Relaxed point defects in LiAlSi2As4 (P-42c)

Each is one defect in a periodic cell, named by the atoms that it adds and removes. Nearby atoms may have rearranged, and its site needn't be the most stable one. Unless it was free, the lattice is the bulk crystal's, which may come from another functional.

One interstitial As atom (Al8As33Li8Si16, charge +2, atomic moments summing to 0.5 μB), loosely relaxed in r2SCAN:
65
Lattice="-11.2604 0 0 0 -11.2604 0 -5.6302 -5.6302 10.9059" pbc="T T T"
Si -8.371 -2.805 0.091
Al -0.436 -0.07 0.11
As -8.691 -10.295 0.694
As -7.06 -7.11 1.302
As -1.346 -7.148 1.332
As -4.232 -9.778 1.385
As -4.248 -4.282 1.422
As -9.857 -4.146 1.364
As -1.608 -1.689 1.38
As -6.896 -1.528 1.422
As -10.63 -10.412 2.097
Li -2.778 -11.247 2.703
Si -5.651 -8.427 2.687
Li -8.461 -5.658 2.68
Li -2.746 -5.7 2.736
Si -11.325 -2.88 2.705
Si -5.548 -2.867 2.784
Li -8.36 -11.459 2.927
Si -11.445 -8.403 2.945
As -7.065 -9.747 4.041
As -4.29 -7.052 4.04
As -7.04 -4.183 4.028
As -10.002 -12.812 4.139
As -4.228 -12.666 4.071
As -9.868 -7.088 4.078
As -12.699 -4.169 4.113
As -12.879 -9.721 4.221
Si -2.831 -14.01 5.444
Si -8.441 -2.878 5.431
Al -11.335 -11.179 5.454
Al -5.684 -11.223 5.471
Si -8.437 -8.43 5.477
Si -3.02 -8.389 5.534
Al -11.299 -5.66 5.468
Al -5.66 -5.606 5.453
As -7.122 -12.7 6.799
As -12.802 -12.56 6.825
As -9.786 -9.852 6.818
As -12.809 -7.06 6.831
As -9.77 -4.29 6.808
As -4.179 -4.162 6.807
As -7.057 -7.04 6.874
As -4.356 -9.738 6.969
Li -11.023 -13.811 7.883
Si -8.425 -11.267 8.132
Si -14.145 -11.155 8.143
Li -11.269 -8.429 8.131
Si -13.945 -5.45 8.052
Li -5.654 -14.08 8.183
Si -8.456 -5.675 8.187
Li -5.551 -8.154 8.535
As -12.341 -15.413 9.165
As -15.404 -12.652 9.43
As -7.169 -15.448 9.504
As -9.785 -12.574 9.532
As -7.068 -9.882 9.488
As -12.766 -9.787 9.489
As -9.793 -7.093 9.513
As -15.101 -6.427 9.969
Si -13.732 -13.96 10.479
Si -8.504 -14.044 10.902
Al -16.845 -11.283 10.882
Al -11.319 -11.215 10.889
Si -8.538 -8.633 10.868
Al -11.205 -5.623 10.858

One interstitial Al atom (Al9As32Li8Si16, charge +3), loosely relaxed in r2SCAN:
65
Lattice="-11.2604 0 0 0 -11.2604 0 -5.6302 -5.6302 10.9059" pbc="T T T"
Si -8.649 -8.488 0.031
Si -2.636 -8.425 0.042
Si -8.458 -2.822 0.002
Si -2.833 -2.834 0
Al -5.667 -0.192 0.045
Al -5.625 -5.455 0.057
As -9.879 -4.16 1.348
As -1.395 -1.505 1.343
As -4.261 -9.751 1.37
As -7.015 -7.176 1.364
As -9.918 -9.848 1.457
As -1.351 -7.068 1.456
As -4.2 -4.127 1.468
As -7.08 -1.525 1.461
Li -2.81 -11.329 2.691
Li -8.445 -5.59 2.681
Si -11.268 -2.831 2.71
Li -8.446 -11.268 2.765
Si -11.259 -8.453 2.791
Li -2.822 -5.649 2.763
Si -5.639 -2.823 2.798
Si -5.636 -8.466 2.906
As -9.884 -12.741 4.048
As -12.715 -9.802 4.05
As -9.811 -7.096 4.049
As -4.241 -12.71 4.09
As -7.061 -9.832 4.137
As -4.22 -7.082 4.126
As -12.662 -4.166 4.053
As -7.047 -4.195 4.087
Al -11.3 -11.286 5.416
Al -11.241 -5.63 5.415
Si -8.476 -2.832 5.429
Si -2.804 -2.817 5.426
Al -5.621 -11.277 5.51
Si -14.08 -8.477 5.48
Si -8.451 -8.433 5.487
Al -5.665 -5.644 5.5
As -12.753 -12.664 6.829
As -7.122 -12.715 6.83
As -9.855 -9.854 6.802
As -12.679 -7.067 6.801
As -9.792 -4.252 6.83
As -4.157 -4.212 6.817
As -4.184 -9.846 6.885
As -7.093 -7.064 6.899
Si -8.442 -11.23 8.045
Si -14.094 -5.687 8.041
Li -11.266 -14.082 8.081
Li -5.636 -14.102 8.182
Si -14.09 -11.278 8.171
Li -11.27 -8.469 8.212
Si -8.457 -5.637 8.182
Li -5.632 -8.46 8.278
As -7.086 -15.511 9.519
As -15.468 -12.654 9.504
As -12.763 -9.863 9.514
As -7.171 -9.909 9.507
As -9.796 -7.053 9.511
As -15.375 -6.989 9.509
As -12.831 -15.572 9.621
As -9.709 -12.588 9.637
Al -11.263 -14.087 10.715
Al -5.652 -11.251 10.897
Al -5.63 -5.656 10.904

One interstitial Al atom (Al9As32Li8Si16, charge +2, atomic moments summing to 0.4 μB), relaxed in r2SCAN:
65
Lattice="-11.2604 0 0 0 -11.2604 0 -5.6302 -5.6302 10.9059" pbc="T T T"
Si -8.636 -8.478 0.023
Si -2.559 -8.463 0.021
Al -0.013 -5.595 0
Al -5.617 -5.477 0.041
Si -8.435 -2.837 0.013
Al -5.655 -0.159 0.102
As -1.398 -1.493 1.342
As -9.925 -9.838 1.434
As -4.258 -9.744 1.392
As -7.031 -7.162 1.379
As -1.33 -7.038 1.442
As -9.875 -4.154 1.361
As -4.204 -4.127 1.45
As -7.073 -1.518 1.466
Li -2.814 -11.317 2.697
Li -8.46 -5.596 2.708
Si -11.275 -2.831 2.707
Li -8.46 -11.265 2.751
Si -11.257 -8.435 2.778
Li -2.844 -5.667 2.754
Si -5.634 -2.823 2.795
Si -5.696 -8.511 2.904
As -12.71 -9.792 4.043
As -12.669 -4.18 4.034
As -9.895 -12.735 4.051
As -4.229 -12.723 4.092
As -9.81 -7.114 4.072
As -4.266 -7.103 4.108
As -7.042 -4.193 4.093
As -7.105 -9.841 4.158
Al -11.315 -11.283 5.428
Al -11.246 -5.631 5.41
Si -14.057 -2.838 5.433
Si -8.482 -2.83 5.428
Al -5.627 -11.281 5.49
Si -8.477 -8.465 5.532
Si -2.836 -8.473 5.461
Al -5.678 -5.658 5.513
As -12.754 -12.671 6.834
As -7.133 -12.701 6.818
As -9.894 -9.873 6.845
As -12.698 -7.063 6.789
As -9.796 -4.251 6.831
As -4.163 -4.226 6.821
As -4.181 -9.857 6.871
As -7.112 -7.07 6.903
Li -11.253 -14.067 8.095
Li -5.607 -14.061 8.139
Si -8.448 -11.233 8.071
Si -14.101 -5.694 8.062
Si -14.078 -11.272 8.171
Li -11.277 -8.433 8.22
Si -8.444 -5.63 8.182
Li -5.623 -8.458 8.255
As -7.006 -15.526 9.426
As -15.466 -12.637 9.507
As -12.742 -9.862 9.5
As -7.158 -9.889 9.5
As -15.366 -7.021 9.518
As -9.805 -7.02 9.527
As -12.82 -15.57 9.619
As -9.68 -12.601 9.649
Al -11.247 -14.087 10.743
Si -8.463 -8.451 10.897
Al -5.626 -5.664 10.875

One interstitial Si atom (Al8As32Li8Si17, charge +4), loosely relaxed in r2SCAN:
65
Lattice="-11.2604 0 0 0 -11.2604 0 -5.6302 -5.6302 10.9059" pbc="T T T"
Si -2.817 -8.472 0
Al -5.612 -5.623 0.019
Al -0.022 -5.631 0.032
Si -8.452 -11.258 0.316
As -10.01 -9.633 1.172
As -6.896 -1.618 1.203
As -4.212 -9.786 1.413
As -1.31 -7.232 1.374
As -7.019 -7.051 1.41
As -9.863 -4.224 1.436
As -4.33 -4.031 1.373
As -1.413 -1.485 1.393
Li -2.815 -5.627 2.577
Li -2.796 -11.263 2.711
Si -5.637 -8.447 2.728
Si -11.252 -2.817 2.729
Li -8.453 -11.256 2.834
Li -8.425 -5.636 2.787
Si -11.3 -8.469 2.919
Si -5.582 -2.794 2.933
As -4.199 -7.077 3.988
As -12.695 -4.178 3.989
As -9.875 -12.731 4.067
As -4.19 -12.642 4.141
As -12.687 -9.875 4.148
As -7.021 -9.787 4.065
As -9.817 -7.128 4.099
As -7.062 -4.13 4.109
Si -2.841 -8.435 5.418
Al -5.621 -5.666 5.398
Al -11.265 -5.603 5.381
Si -14.041 -2.828 5.43
Si -8.456 -14.035 5.489
Al -11.241 -11.316 5.53
Al -5.648 -11.207 5.523
Si -8.433 -8.486 5.489
As -12.695 -7.051 6.757
As -7.066 -7.044 6.807
As -9.837 -4.217 6.8
As -4.201 -4.207 6.774
As -12.719 -12.754 6.893
As -7.101 -12.646 6.869
As -9.785 -9.878 6.873
As -4.174 -9.761 6.883
Si -14.076 -5.636 7.964
Si -14.081 -11.256 8.094
Li -11.28 -8.442 8.145
Si -8.457 -5.633 8.066
Li -5.62 -14.084 8.161
Si -8.444 -11.265 8.215
Li -11.209 -14.129 8.305
Li -5.687 -8.401 8.303
As -7.175 -15.445 9.4
As -15.497 -12.564 9.427
As -12.671 -9.944 9.431
As -9.742 -7.073 9.406
As -12.886 -15.575 9.646
As -9.775 -12.65 9.581
As -7.125 -9.871 9.586
As -15.264 -6.959 9.647
Al -11.018 -5.649 10.841
Al -5.882 -5.619 10.814
Si -14.124 -13.792 10.861
Si -14.028 -8.731 10.881
Si -8.457 -8.427 10.903

One interstitial Si atom (Al8As32Li8Si17, charge +3, atomic moments summing to 0.5 μB), relaxed in r2SCAN:
65
Lattice="-11.2604 0 0 0 -11.2604 0 -5.6302 -5.6302 10.9059" pbc="T T T"
Si -2.819 -8.457 0.008
Al -5.61 -5.612 0.004
Al -0.022 -5.638 0.024
Si -8.435 -3.054 0.018
Si -8.453 -11.257 0.243
As -9.988 -9.648 1.189
As -6.937 -1.565 1.268
As -4.202 -9.77 1.417
As -1.337 -7.192 1.382
As -7.004 -7.02 1.424
As -9.887 -4.244 1.447
As -4.275 -4.095 1.375
As -1.421 -1.488 1.391
Li -2.804 -5.637 2.632
Li -2.803 -11.267 2.714
Si -5.631 -8.434 2.732
Si -11.259 -2.82 2.73
Li -8.463 -11.24 2.809
Li -8.434 -5.632 2.794
Si -11.296 -8.452 2.882
Si -5.571 -2.835 2.878
As -4.204 -7.083 4.019
As -12.689 -4.167 4.016
As -9.866 -12.734 4.063
As -4.206 -12.672 4.109
As -12.674 -9.867 4.118
As -7.028 -9.78 4.061
As -9.82 -7.125 4.096
As -7.049 -4.142 4.099
Si -2.83 -8.45 5.417
Al -5.621 -5.658 5.421
Al -11.268 -5.617 5.394
Si -14.051 -2.818 5.434
Si -8.448 -14.048 5.479
Al -11.236 -11.303 5.508
Al -5.648 -11.232 5.487
Si -8.431 -8.478 5.492
As -4.168 -9.804 6.846
As -12.708 -7.057 6.765
As -7.072 -7.041 6.827
As -9.824 -4.229 6.798
As -4.196 -4.198 6.786
As -12.717 -12.725 6.872
As -7.099 -12.652 6.858
As -9.788 -9.872 6.872
Si -14.082 -5.638 7.99
Si -14.076 -11.254 8.111
Si -8.461 -5.634 8.098
Li -11.215 -14.109 8.247
Li -5.622 -14.077 8.177
Si -8.444 -11.267 8.205
Li -11.281 -8.438 8.163
Li -5.668 -8.45 8.241
As -7.169 -15.449 9.429
As -9.762 -7.058 9.446
As -15.467 -12.583 9.453
As -12.702 -9.911 9.463
As -12.829 -15.528 9.607
As -9.785 -12.655 9.561
As -7.117 -9.871 9.566
As -15.336 -7 9.593
Al -5.851 -5.635 10.824
Si -14.085 -13.819 10.894
Si -8.454 -8.441 10.905
Al -11.06 -5.626 10.878

As in place of one Li atom (Al8As33Li7Si16, charge +4), loosely relaxed in r2SCAN:
64
Lattice="-11.2604 0 0 0 -11.2604 0 -5.6302 -5.6302 10.9059" pbc="T T T"
Al -5.641 -5.629 0
As -6.939 -1.516 1.349
As -9.948 -9.757 1.356
As -4.176 -9.808 1.361
As -1.335 -7.153 1.362
As -7.06 -7.095 1.373
As -9.833 -4.167 1.374
As -4.279 -4.124 1.385
As -1.457 -1.454 1.356
Si -5.615 -8.456 2.596
Si -11.28 -2.807 2.595
As -8.436 -11.269 2.71
Li -2.809 -11.26 2.726
Li -8.437 -5.626 2.728
Li -2.797 -5.66 2.804
Si -11.3 -8.429 2.854
Si -5.581 -2.835 2.863
As -9.923 -12.74 4.095
As -4.17 -12.711 4.089
As -12.722 -9.797 4.086
As -6.967 -9.784 4.098
As -4.331 -7.175 4.076
As -9.842 -7.078 4.068
As -7.05 -4.171 4.081
As -12.579 -4.081 4.068
Si -14.031 -14.068 5.465
Si -8.369 -14.102 5.513
Al -5.572 -11.358 5.524
Al -11.324 -11.171 5.512
Si -8.52 -8.416 5.503
Si -2.857 -8.448 5.465
Al -11.255 -5.618 5.452
Al -5.646 -5.642 5.462
As -7.091 -7.057 6.847
As -12.749 -7.027 6.797
As -9.803 -4.213 6.839
As -4.142 -4.232 6.794
As -12.696 -12.676 6.867
As -7.099 -12.666 6.88
As -9.789 -9.864 6.86
As -4.185 -9.852 6.864
Li -11.294 -8.435 8.136
Si -14.077 -5.63 8.139
Li -11.236 -14.076 8.218
Li -5.6 -14.109 8.155
Si -14.072 -11.263 8.184
Si -8.448 -11.261 8.209
Li -5.65 -8.465 8.215
Si -8.453 -5.639 8.17
As -12.743 -15.496 9.495
As -7.095 -15.477 9.488
As -15.442 -12.67 9.505
As -9.792 -12.654 9.54
As -7.116 -9.858 9.542
As -12.716 -9.841 9.51
As -9.83 -7.051 9.488
As -15.424 -7.017 9.489
Al -11.204 -16.809 10.844
Si -14.021 -14.047 10.846
Si -14.143 -8.473 10.843
Al -5.701 -5.706 10.839
Si -8.43 -14.077 10.884
Al -16.882 -11.252 10.896
Si -8.477 -8.448 10.889

As in place of one Li atom (Al8As33Li7Si16, charge +3, atomic moments summing to 0.5 μB), relaxed in r2SCAN:
64
Lattice="-11.2604 0 0 0 -11.2604 0 -5.6302 -5.6302 10.9059" pbc="T T T"
Al -5.64 -5.627 0.001
As -9.938 -9.753 1.331
As -6.94 -1.537 1.293
As -4.191 -9.795 1.378
As -7.049 -7.092 1.381
As -1.351 -7.14 1.364
As -9.844 -4.171 1.377
As -4.264 -4.14 1.386
As -1.445 -1.467 1.372
Si -5.595 -8.421 2.645
Si -11.298 -2.84 2.637
As -8.427 -11.277 2.725
Li -2.809 -11.259 2.73
Li -2.797 -5.655 2.732
Li -8.44 -5.627 2.728
Si -11.288 -8.428 2.818
Si -5.597 -2.836 2.816
As -9.966 -12.783 4.128
As -4.195 -12.715 4.075
As -12.706 -9.788 4.079
As -6.941 -9.719 4.141
As -9.849 -7.078 4.069
As -4.265 -7.115 4.072
As -7.05 -4.166 4.075
As -12.634 -4.141 4.063
Al -5.582 -11.332 5.511
Al -11.319 -11.184 5.504
Si -8.502 -8.406 5.501
Si -2.84 -8.438 5.466
Al -11.265 -5.625 5.459
Al -5.637 -5.633 5.459
Si -14.049 -2.815 5.454
Si -8.39 -2.841 5.504
As -12.706 -12.679 6.85
As -12.737 -7.035 6.824
As -7.089 -7.046 6.845
As -9.798 -4.223 6.842
As -4.152 -4.225 6.811
As -7.103 -12.662 6.867
As -9.789 -9.86 6.855
As -4.171 -9.857 6.857
Si -14.079 -5.629 8.147
Li -11.239 -14.072 8.204
Li -5.616 -14.099 8.164
Si -14.072 -11.271 8.176
Si -8.45 -11.261 8.206
Li -5.648 -8.47 8.199
Li -11.281 -8.443 8.167
Si -8.447 -5.637 8.176
As -12.739 -15.49 9.495
As -7.095 -15.482 9.502
As -15.437 -12.673 9.506
As -9.794 -12.657 9.538
As -12.727 -9.858 9.508
As -7.114 -9.858 9.539
As -15.43 -7.023 9.487
As -9.814 -7.039 9.497
Al -11.206 -16.813 10.848
Si -14.14 -8.482 10.841
Si -14.023 -14.05 10.858
Si -8.432 -14.078 10.892
Al -16.883 -11.261 10.895
Si -8.473 -8.45 10.897
Al -5.69 -5.704 10.854

Li in place of one As atom (Al8As31Li9Si16, charge +2), loosely relaxed in r2SCAN:
64
Lattice="-11.2604 0 0 0 -11.2604 0 -5.6302 -5.6302 10.9059" pbc="T T T"
Al -11.253 -5.637 0.011
Al -11.384 -11.01 0.271
As -4.222 -9.731 1.33
As -1.322 -7.219 1.334
As -7.027 -7.011 1.357
As -9.88 -4.118 1.368
As -4.21 -4.14 1.385
As -1.473 -1.452 1.404
As -7.05 -1.405 1.357
Li -8.939 -10.726 2.188
Si -11.306 -8.831 2.531
Li -2.927 -11.265 2.709
Si -5.631 -8.424 2.667
Li -2.74 -5.683 2.657
Li -8.561 -5.649 2.746
Si -11.299 -2.791 2.695
Si -5.643 -2.809 2.7
Li -7.439 -12.322 3.832
As -7.108 -9.776 3.947
As -9.97 -7.294 3.888
As -9.924 -12.671 4.025
As -4.276 -7.047 4.003
As -12.69 -4.128 4.039
As -7.109 -4.138 4.026
As -4.307 -12.689 4.076
As -12.796 -9.839 4.068
Al -11.322 -5.724 5.331
Si -2.851 -14.045 5.424
Al -11.328 -11.223 5.441
Si -8.506 -8.443 5.381
Si -2.88 -8.394 5.406
Al -5.679 -5.601 5.409
Al -5.642 -11.146 5.481
Si -8.548 -2.832 5.459
As -12.775 -12.635 6.82
As -7.17 -12.623 6.78
As -9.831 -9.822 6.795
As -12.81 -7.016 6.805
As -7.117 -7.047 6.771
As -9.859 -4.324 6.786
As -4.225 -4.174 6.792
As -4.237 -9.713 6.873
Li -11.262 -14.043 8.125
Li -5.664 -14.012 8.136
Si -14.091 -11.163 8.108
Si -8.49 -11.211 8.14
Li -11.29 -8.392 8.127
Si -14.158 -5.577 8.12
Si -8.424 -5.644 8.155
Li -5.657 -8.272 8.344
As -12.713 -15.547 9.492
As -7.115 -15.416 9.509
As -15.406 -12.61 9.452
As -9.85 -12.593 9.475
As -7.098 -9.873 9.51
As -12.788 -9.751 9.485
As -9.781 -7.041 9.48
As -15.478 -6.758 9.716
Si -13.699 -13.774 10.541
Si -8.484 -14.002 10.836
Al -11.271 -11.125 10.845
Si -14.135 -8.374 10.903
Si -8.44 -8.436 10.87
Al -11.18 -5.633 10.902

Li in place of one As atom (Al8As31Li9Si16, charge +4), relaxed in r2SCAN:
64
Lattice="-11.2604 0 0 0 -11.2604 0 -5.6302 -5.6302 10.9059" pbc="T T T"
Si -8.435 -2.857 0.01
Al -5.511 -0.039 0.009
As -1.036 -7.465 1.152
Li -8.645 -10.777 1.302
As -6.976 -1.507 1.327
As -4.242 -9.782 1.413
As -7.026 -7.007 1.378
As -4.227 -4.198 1.436
As -9.861 -4.118 1.409
As -1.545 -1.52 1.431
Li -2.617 -5.805 2.527
Si -5.637 -8.411 2.705
Li -8.5 -5.599 2.735
Si -11.298 -2.805 2.72
Li -2.838 -11.216 2.758
Si -5.613 -2.832 2.764
Si -11.606 -8.21 3.163
Li -7.609 -12.147 3.626
As -7.157 -9.739 3.93
As -9.939 -12.647 4.002
As -4.243 -7.016 3.99
As -12.737 -4.145 4.006
As -4.28 -12.658 4.067
As -9.869 -7.069 4.116
As -7.113 -4.117 4.063
As -12.822 -9.79 4.239
Si -2.858 -14.038 5.408
Al -5.681 -11.149 5.443
Al -11.361 -5.559 5.449
Al -5.671 -5.588 5.401
Si -8.556 -14.045 5.458
Al -11.268 -11.239 5.5
Si -8.471 -8.47 5.489
Si -2.97 -8.344 5.516
As -12.763 -12.655 6.811
As -7.148 -12.626 6.776
As -12.8 -6.985 6.846
As -7.091 -7.029 6.795
As -9.894 -4.2 6.845
As -4.242 -4.147 6.787
As -9.818 -9.84 6.874
As -4.295 -9.738 6.888
Li -5.663 -14.013 8.141
Si -14.099 -11.173 8.059
Li -11.306 -8.395 8.142
Si -8.49 -5.636 8.082
Si -14.159 -5.536 8.085
Li -11.317 -14.03 8.244
Si -8.454 -11.25 8.173
Li -5.645 -8.307 8.353
As -7.174 -15.437 9.419
As -15.414 -12.582 9.422
As -12.766 -9.81 9.449
As -9.811 -12.621 9.536
As -7.124 -9.862 9.547
As -9.794 -7.046 9.454
As -12.794 -15.581 9.618
As -15.323 -6.828 9.706
Si -13.657 -13.682 10.501
Al -6.074 -5.965 10.605
Si -8.536 -14.112 10.884
Al -16.823 -11.182 10.894
Al -11.265 -11.144 10.864
Si -8.531 -8.491 10.901

Li in place of one As atom (Al8As31Li9Si16, charge -2), loosely relaxed in r2SCAN:
64
Lattice="-11.2604 0 0 0 -11.2604 0 -5.6302 -5.6302 10.9059" pbc="T T T"
Al -11.196 -5.683 0.034
Si -8.407 -2.802 0.025
Si -8.346 -8.576 0.066
Si -2.716 -8.491 0.064
Al -11.252 -11.305 0.296
Li -10.81 -8.761 0.335
As -6.961 -7.097 1.346
As -4.188 -9.819 1.404
As -9.826 -4.175 1.408
As -4.288 -4.147 1.381
As -1.472 -1.593 1.385
As -7.105 -1.359 1.434
As -1.238 -7.24 1.477
Li -9.077 -10.533 2.155
Li -2.776 -5.675 2.643
Si -5.613 -8.449 2.707
Si -11.272 -2.848 2.736
Si -5.666 -2.76 2.711
Li -2.761 -11.284 2.76
Li -8.435 -5.714 2.757
Si -11.068 -8.747 2.858
As -9.858 -12.637 3.947
As -7.122 -9.832 3.911
As -7.041 -4.138 4.044
As -4.236 -12.727 4.077
As -4.231 -7.085 4.06
As -12.672 -4.205 4.079
As -12.733 -9.769 4.166
As -9.906 -7.1 4.155
Si -8.474 -14.034 5.391
Al -11.296 -11.283 5.443
Al -5.688 -11.237 5.403
Si -8.434 -8.456 5.427
Al -5.636 -5.62 5.446
Si -2.865 -8.429 5.5
Al -11.268 -5.633 5.517
Si -2.83 -2.851 5.467
As -12.756 -12.673 6.837
As -7.086 -12.69 6.814
As -9.779 -9.898 6.826
As -7.084 -7.053 6.814
As -9.795 -4.186 6.83
As -4.244 -9.825 6.855
As -12.76 -7.046 6.88
As -4.169 -4.256 6.872
Si -14.109 -11.238 8.133
Si -8.415 -5.615 8.116
Li -5.627 -14.08 8.224
Li -11.189 -13.99 8.172
Si -8.419 -11.293 8.166
Li -11.237 -8.463 8.172
Si -14.047 -5.625 8.245
Li -5.636 -8.381 8.297
As -12.592 -15.473 9.431
As -15.323 -12.674 9.538
As -12.734 -9.873 9.494
As -7.077 -9.925 9.543
As -9.757 -7.033 9.493
As -7.03 -15.602 9.612
As -9.707 -12.674 9.571
As -15.404 -6.979 9.625
Al -11.242 -11.269 10.885
Si -8.465 -8.521 10.885
Al -11.229 -5.64 10.891

Li in place of one As atom (Al8As31Li9Si16, charge -4), loosely relaxed in r2SCAN:
64
Lattice="-11.2604 0 0 0 -11.2604 0 -5.6302 -5.6302 10.9059" pbc="T T T"
Al -5.614 -11.21 0.031
Si -8.404 -8.515 0.067
Si -2.617 -8.542 0.109
Al -11.202 -5.642 0.071
Si -8.298 -2.849 0.065
Al -11.06 -0.142 0.208
Li -10.808 -8.861 0.462
As -6.963 -7.066 1.325
As -4.333 -4.125 1.342
As -1.446 -1.546 1.332
As -4.192 -9.796 1.424
As -9.842 -4.153 1.424
As -1.174 -7.201 1.514
As -7.088 -1.249 1.485
Li -9.173 -10.557 2.132
Li -2.801 -5.672 2.594
Si -5.639 -8.451 2.684
Si -11.302 -2.849 2.706
Si -5.677 -2.722 2.711
Li -2.746 -11.283 2.763
Li -8.449 -5.706 2.751
Si -11.02 -8.706 2.918
As -7.12 -9.86 3.843
As -9.913 -12.614 3.959
As -12.652 -4.23 4.024
As -7.057 -4.118 4.045
As -4.194 -12.777 4.084
As -4.278 -7.055 4.053
As -12.72 -9.74 4.175
As -9.813 -7.137 4.215
Al -5.672 -11.247 5.326
Si -8.497 -14.006 5.38
Al -11.344 -11.28 5.497
Si -8.377 -8.542 5.521
Si -2.883 -8.4 5.477
Al -11.235 -5.628 5.46
Al -5.689 -5.609 5.486
Si -14.08 -2.934 5.501
As -12.783 -12.691 6.846
As -7.098 -12.649 6.776
As -4.256 -9.837 6.801
As -12.768 -6.998 6.823
As -9.8 -4.173 6.827
As -9.847 -9.935 6.892
As -7.083 -7.02 6.882
As -4.246 -4.276 6.916
Si -14.089 -11.214 8.099
Li -11.251 -8.392 8.143
Li -11.219 -14.006 8.209
Li -5.658 -14.023 8.225
Si -8.447 -11.316 8.19
Si -14.087 -5.656 8.239
Si -8.396 -5.564 8.154
Li -5.662 -8.457 8.262
As -12.667 -9.895 9.417
As -12.669 -15.479 9.462
As -15.352 -12.612 9.522
As -15.341 -7.155 9.536
As -9.787 -6.979 9.504
As -6.956 -15.624 9.583
As -9.65 -12.758 9.602
As -7.116 -9.926 9.562
Al -11.218 -11.302 10.817
Si -8.486 -8.483 10.885

Li in place of one As atom (Al8As31Li9Si16, charge +1, atomic moments summing to 0.5 μB), loosely relaxed in r2SCAN:
64
Lattice="-11.2604 0 0 0 -11.2604 0 -5.6302 -5.6302 10.9059" pbc="T T T"
Si -8.512 -2.747 0.005
Al -11.347 -10.961 0.302
As -4.241 -9.74 1.325
As -1.345 -7.22 1.339
As -7.023 -7.01 1.349
As -7.05 -1.393 1.336
As -9.888 -4.131 1.375
As -4.209 -4.133 1.366
As -1.454 -1.439 1.395
Li -8.87 -10.621 2.095
Si -11.348 -8.857 2.523
Li -2.932 -11.272 2.693
Si -5.638 -8.392 2.654
Li -8.536 -5.672 2.742
Li -2.749 -5.671 2.662
Si -11.297 -2.785 2.694
Si -5.639 -2.795 2.677
Li -7.454 -12.273 3.793
As -9.989 -7.313 3.866
As -9.922 -12.65 4.009
As -7.086 -9.76 3.955
As -4.261 -7.056 4.017
As -12.688 -4.121 4.045
As -7.092 -4.13 4.008
As -4.301 -12.695 4.074
As -12.825 -9.847 4.085
Al -11.32 -5.734 5.322
Si -2.855 -14.049 5.442
Al -11.341 -11.228 5.445
Si -8.514 -8.444 5.37
Si -2.885 -8.404 5.438
Al -5.666 -5.597 5.404
Si -8.537 -2.826 5.429
Al -5.632 -11.147 5.484
As -12.779 -12.639 6.833
As -7.169 -12.622 6.767
As -9.831 -9.826 6.792
As -7.114 -7.051 6.756
As -12.796 -7.02 6.812
As -9.834 -4.328 6.754
As -4.211 -4.195 6.807
As -4.231 -9.739 6.907
Li -11.21 -14.031 8.066
Li -5.651 -13.992 8.131
Si -8.482 -11.21 8.138
Li -11.284 -8.401 8.14
Si -8.411 -5.641 8.146
Si -14.103 -11.206 8.163
Si -14.103 -5.567 8.158
Li -5.652 -8.256 8.341
As -12.66 -15.456 9.414
As -7.103 -15.409 9.508
As -15.411 -12.64 9.502
As -9.845 -12.591 9.468
As -7.096 -9.861 9.509
As -12.789 -9.761 9.498
As -9.777 -7.022 9.476
As -15.469 -6.743 9.723
Al -11.228 -16.851 10.84
Si -13.954 -14.024 10.817
Si -8.495 -14.013 10.836
Al -5.629 -11.284 10.9
Al -11.285 -11.16 10.857
Si -8.439 -8.418 10.865

Li in place of one As atom (Al8As31Li9Si16, charge +3, atomic moments summing to 0.4 μB), relaxed in r2SCAN:
64
Lattice="-11.2604 0 0 0 -11.2604 0 -5.6302 -5.6302 10.9059" pbc="T T T"
As -1.217 -7.314 1.225
As -7.035 -7.039 1.35
As -7.03 -1.436 1.322
As -4.269 -9.787 1.378
As -4.238 -4.172 1.381
As -9.872 -4.122 1.385
As -1.508 -1.487 1.389
Li -8.783 -10.717 2.024
Li -2.697 -5.726 2.592
Li -2.844 -11.211 2.707
Si -5.659 -8.405 2.681
Li -8.471 -5.608 2.698
Si -11.289 -2.784 2.691
Si -5.621 -2.794 2.694
Si -11.559 -8.264 3.058
Li -7.46 -12.282 3.779
As -4.273 -12.656 4.042
As -9.925 -12.624 3.988
As -7.125 -9.758 3.968
As -4.254 -7.047 3.997
As -12.718 -4.117 4.002
As -7.087 -4.106 4.022
As -9.863 -7.089 4.058
As -12.806 -9.799 4.185
Si -8.541 -14.063 5.431
Si -2.863 -14.034 5.41
Al -11.357 -5.591 5.406
Al -5.661 -5.579 5.391
Al -11.289 -11.23 5.489
Al -5.643 -11.156 5.466
Si -8.477 -8.46 5.472
Si -2.955 -8.369 5.498
As -12.792 -12.636 6.803
As -7.158 -12.633 6.762
As -12.788 -7.004 6.805
As -7.098 -7.016 6.776
As -9.877 -4.226 6.801
As -4.207 -4.181 6.791
As -9.823 -9.836 6.863
As -4.264 -9.765 6.916
Li -11.25 -13.955 8.13
Li -5.644 -14.001 8.118
Si -14.107 -11.22 8.146
Li -11.31 -8.394 8.147
Si -8.482 -5.636 8.099
Si -14.077 -5.537 8.108
Si -8.447 -11.239 8.165
Li -5.657 -8.291 8.311
As -12.661 -15.47 9.434
As -7.154 -15.419 9.413
As -15.414 -12.659 9.483
As -9.8 -12.613 9.518
As -7.095 -9.857 9.521
As -12.762 -9.811 9.479
As -9.799 -7.033 9.466
As -15.336 -6.871 9.606
Al -5.968 -5.887 10.62
Si -13.917 -13.988 10.769
Al -11.228 -5.623 10.844
Si -8.538 -14.108 10.873
Al -16.83 -11.225 10.873
Al -11.285 -11.194 10.866
Si -14.086 -8.451 10.905
Si -8.5 -8.471 10.865
